Relaxed point defects in FeCo2B3 (Pnma)

Each is one defect in a periodic cell, named by the atoms that it adds and removes. Nearby atoms may have rearranged, and its site needn't be the most stable one. Unless it was free, the lattice is the bulk crystal's, which may come from another functional.

Cu in place of one Fe atom (B48Co32CuFe15, net moment 16.8 μB), relaxed in r2SCAN:
96
Lattice="5.2832 0 7.8075 -5.2832 0 7.8075 -5.2832 -8.9796 0" pbc="T T T"
B -2.781 -5.226 0.46
B -5.506 -8.251 1.51
Co -1.692 -3.738 1.482
Co -3.598 -8.198 2.409
Co -3.598 -5.272 2.409
B 0.204 -0.751 2.411
B -5.149 -6.735 2.501
Co -6.249 -8.274 3.437
B -2.439 -6.735 3.384
Co -0.971 -5.208 3.426
B -2.468 -3.732 3.437
Fe -0.913 -2.242 3.418
B -2.468 -0.756 3.443
B -2.83 -8.225 4.368
Fe -4.371 -6.735 4.399
B -2.83 -5.245 4.368
Co -4.326 -3.773 4.376
B -2.852 -2.245 4.416
Co 0.957 -0.717 4.376
Fe -1.728 -6.735 5.35
B -0.186 -2.245 5.347
B -5.471 -8.231 5.394
Fe -7 -6.735 5.353
B -5.471 -5.238 5.394
B -0.202 -5.23 5.382
Co -1.688 -3.742 5.382
Co -1.688 -0.743 5.387
Co -8.888 -8.214 6.339
Co -3.589 -8.235 6.334
B 0.154 -6.735 6.296
Co -3.589 -5.234 6.334
B -5.085 -3.742 6.318
B 0.197 -3.744 6.321
B 0.199 -0.748 6.318
B -5.093 -6.735 6.37
Fe -3.568 -2.246 6.356
Fe 1.716 -2.244 6.356
Co -6.22 -8.265 7.331
Co -0.949 -8.261 7.333
B -7.696 -6.735 7.301
B -2.426 -6.735 7.313
Co -6.22 -5.204 7.331
Co -0.949 -5.209 7.333
B -2.456 -3.736 7.343
Fe -6.195 -2.249 7.315
Fe -0.912 -2.241 7.315
B -2.46 -0.758 7.337
B 2.827 -0.754 7.343
B -8.065 -8.243 8.268
B -2.808 -8.224 8.279
Fe -4.363 -6.735 8.303
Cu 0.888 -6.735 8.262
B -2.808 -5.245 8.279
Co -4.32 -3.767 8.283
Co 0.964 -3.767 8.289
B -2.85 -2.245 8.322
B 2.433 -2.244 8.322
Co -4.319 -0.723 8.289
Co 0.963 -0.722 8.283
Fe -6.989 -6.735 9.243
B -5.462 -2.246 9.243
B -0.179 -2.244 9.243
B -5.472 -8.233 9.3
Fe -1.689 -6.735 9.268
B -5.472 -5.236 9.3
B -0.222 -5.218 9.317
Co -1.69 -3.732 9.283
Co -1.692 -0.752 9.29
Co 3.594 -0.758 9.283
Co -3.591 -8.238 10.231
Co -3.591 -5.232 10.231
B -5.088 -3.742 10.22
B 0.204 -3.739 10.219
B 0.196 -0.748 10.22
B -5.097 -6.735 10.273
Fe -3.577 -2.249 10.267
Fe 1.706 -2.241 10.267
Co -6.254 -8.261 11.233
B -2.439 -6.735 11.197
Co -0.966 -5.196 11.244
Fe -0.913 -2.248 11.225
B -2.468 -0.758 11.244
B -2.468 -3.733 11.251
B -2.833 -8.224 12.178
Fe -4.368 -6.735 12.192
B -2.833 -5.245 12.178
Co -4.33 -3.769 12.188
B -2.852 -2.244 12.224
Co 0.954 -0.721 12.188
B -5.485 -8.239 13.19
Co -1.688 -3.747 13.194
B -0.186 -2.244 13.154
Co -1.688 -0.747 13.19
Co -3.605 -5.255 14.146
B 0.197 -0.745 14.129
B -2.46 -3.732 15.144

Cu in place of one Co atom (B48Co31CuFe16, net moment 18.6 μB), relaxed in r2SCAN:
96
Lattice="5.2832 0 7.8075 -5.2832 0 7.8075 -5.2832 -8.9796 0" pbc="T T T"
B -5.457 -8.223 1.486
Co -1.684 -3.763 1.46
Co -3.596 -8.251 2.428
Co -3.597 -5.176 2.411
B 0.188 -0.751 2.418
B -5.068 -6.741 2.468
Co -6.237 -8.237 3.432
B -2.454 -6.735 3.388
Co -0.963 -5.228 3.42
B -2.452 -3.737 3.433
Fe -0.927 -2.245 3.397
B -2.448 -0.747 3.442
B -2.835 -8.228 4.371
Fe -4.351 -6.736 4.405
B -2.839 -5.236 4.365
Co -4.331 -3.746 4.385
B -2.832 -2.242 4.411
Co 0.954 -0.743 4.38
B -0.212 -2.234 5.338
B -5.464 -8.23 5.394
Fe -7.01 -6.734 5.368
Fe -1.726 -6.731 5.364
B -5.455 -5.25 5.394
B -0.192 -5.246 5.382
Co -1.708 -3.766 5.371
Co -1.683 -0.72 5.378
B 0.138 -3.728 6.248
Co -3.6 -8.261 6.337
Co -8.882 -8.247 6.334
Co -3.595 -5.219 6.335
B -5.085 -3.736 6.325
Fe 1.733 -2.283 6.349
B 0.189 -0.763 6.323
B -5.071 -6.741 6.37
B 0.211 -6.723 6.376
Fe -3.548 -2.24 6.353
Co -6.229 -8.241 7.335
Co -0.945 -8.234 7.337
B -7.733 -6.735 7.29
B -2.449 -6.738 7.295
Co -6.206 -5.245 7.334
Co -0.954 -5.226 7.338
Fe -6.186 -2.231 7.302
Fe -0.939 -2.243 7.305
B -2.447 -0.744 7.346
B 2.84 -0.748 7.336
B -2.446 -3.741 7.353
B -8.12 -8.224 8.266
B -2.833 -8.236 8.267
Fe -4.348 -6.74 8.314
Fe 0.938 -6.715 8.314
B -8.065 -5.252 8.259
B -2.833 -5.241 8.272
Co -4.322 -3.746 8.283
Cu 0.903 -3.745 8.261
B -2.827 -2.243 8.326
B 2.509 -2.225 8.319
Co 0.962 -0.772 8.281
Co -4.322 -0.74 8.284
B -5.476 -2.24 9.247
B -5.461 -8.228 9.295
Fe -7.007 -6.744 9.268
Fe -1.725 -6.742 9.268
B -0.212 -5.27 9.331
B -5.456 -5.247 9.297
Co -1.669 -3.769 9.299
B -0.253 -2.215 9.277
Co -1.687 -0.712 9.289
Co 3.601 -0.72 9.289
Co -3.6 -8.259 10.233
Co -3.593 -5.215 10.234
B -5.092 -3.733 10.22
Fe 1.715 -2.265 10.24
B 0.186 -0.748 10.232
B -5.072 -6.735 10.273
B 0.147 -3.739 10.29
Fe -3.549 -2.24 10.256
Co -6.237 -8.228 11.242
B -2.458 -6.738 11.2
Fe -0.937 -2.229 11.221
Co -0.961 -5.248 11.252
B -2.442 -3.738 11.256
B -2.45 -0.742 11.259
B -2.836 -8.228 12.174
Fe -4.355 -6.727 12.219
B -2.836 -5.235 12.175
Co -4.329 -3.746 12.168
B -2.827 -2.244 12.228
Co 0.958 -0.738 12.186
B -5.465 -8.218 13.203
Co -1.663 -3.769 13.191
B -0.193 -2.238 13.153
Co -1.677 -0.718 13.193
Co -3.599 -5.167 14.143
B 0.195 -0.746 14.127
B -2.38 -3.739 15.134

Cu in place of one B atom (B47Co32CuFe16, net moment 22 μB), relaxed in r2SCAN:
96
Lattice="5.2832 0 7.8075 -5.2832 0 7.8075 -5.2832 -8.9796 0" pbc="T T T"
B -2.796 -5.226 0.444
B -5.497 -8.292 1.428
Co -1.646 -3.717 1.469
Co -3.469 -8.367 2.394
Co -3.469 -5.099 2.394
B 0.2 -0.734 2.41
Cu -5.064 -6.733 2.587
B -2.513 -6.733 3.347
Co -0.952 -5.229 3.415
Fe -0.918 -2.198 3.413
Co -6.328 -8.406 3.478
B -2.415 -3.719 3.454
B -2.512 -0.779 3.45
B -2.798 -8.236 4.374
B -2.798 -5.23 4.374
Co -4.32 -3.783 4.389
B -2.847 -2.254 4.428
Co 0.963 -0.703 4.389
Fe -4.244 -6.733 4.597
Fe -6.964 -6.733 5.338
B -0.188 -2.237 5.342
B -5.485 -8.239 5.406
Fe -1.721 -6.733 5.354
B -5.485 -5.227 5.406
B -0.191 -5.236 5.382
Co -1.675 -3.746 5.376
Co -1.706 -0.775 5.415
Co -8.875 -8.239 6.307
B 0.175 -6.733 6.341
B -5.099 -3.732 6.323
B 0.194 -3.738 6.31
B 0.184 -0.755 6.323
Co -3.589 -8.277 6.366
B -5.115 -6.733 6.417
Co -3.589 -5.19 6.366
Fe -3.573 -2.256 6.354
Fe 1.71 -2.231 6.354
Co -6.227 -8.262 7.339
Co -0.973 -8.251 7.324
B -7.692 -6.733 7.273
B -2.462 -6.733 7.276
Co -6.227 -5.204 7.339
Co -0.973 -5.215 7.324
B -2.457 -3.726 7.343
Fe -0.911 -2.258 7.312
Fe -6.194 -2.229 7.312
B -2.454 -0.761 7.335
B 2.826 -0.761 7.343
Fe 0.952 -6.733 8.209
B -8.08 -8.24 8.251
B -2.843 -8.237 8.275
Fe -4.356 -6.733 8.315
B -2.843 -5.23 8.275
Co 0.951 -3.761 8.251
Co -4.326 -3.736 8.303
B 2.442 -2.252 8.313
B -2.841 -2.235 8.313
Co 0.958 -0.751 8.303
Co -4.332 -0.726 8.251
Fe -7.005 -6.733 9.249
Fe -1.782 -6.733 9.235
B -0.214 -5.175 9.236
B -0.18 -2.256 9.244
B -5.463 -2.231 9.244
B -5.455 -8.235 9.298
B -5.455 -5.231 9.298
Co -1.709 -3.731 9.259
Co -1.646 -0.769 9.277
Co 3.574 -0.756 9.259
Co -3.59 -8.235 10.246
Co -3.59 -5.232 10.246
B 0.2 -3.753 10.217
B -5.086 -3.723 10.231
B 0.197 -0.764 10.231
B -5.091 -6.733 10.264
Fe 1.719 -2.288 10.259
Fe -3.564 -2.199 10.259
Co -6.235 -8.237 11.223
B -2.391 -6.733 11.211
Fe -0.918 -2.289 11.221
Co -1.045 -5.061 11.286
B -2.512 -3.708 11.258
B -2.415 -0.768 11.262
B -2.848 -8.23 12.197
Fe -4.364 -6.733 12.193
B -2.848 -5.236 12.197
Co -4.347 -3.747 12.181
B -2.847 -2.233 12.235
Co 0.936 -0.74 12.181
B -0.188 -2.25 13.149
B -5.475 -8.23 13.19
Co -1.706 -3.712 13.223
Co -1.675 -0.741 13.184
Co -3.592 -5.227 14.114
B 0.194 -0.749 14.118
B -2.454 -3.726 15.143
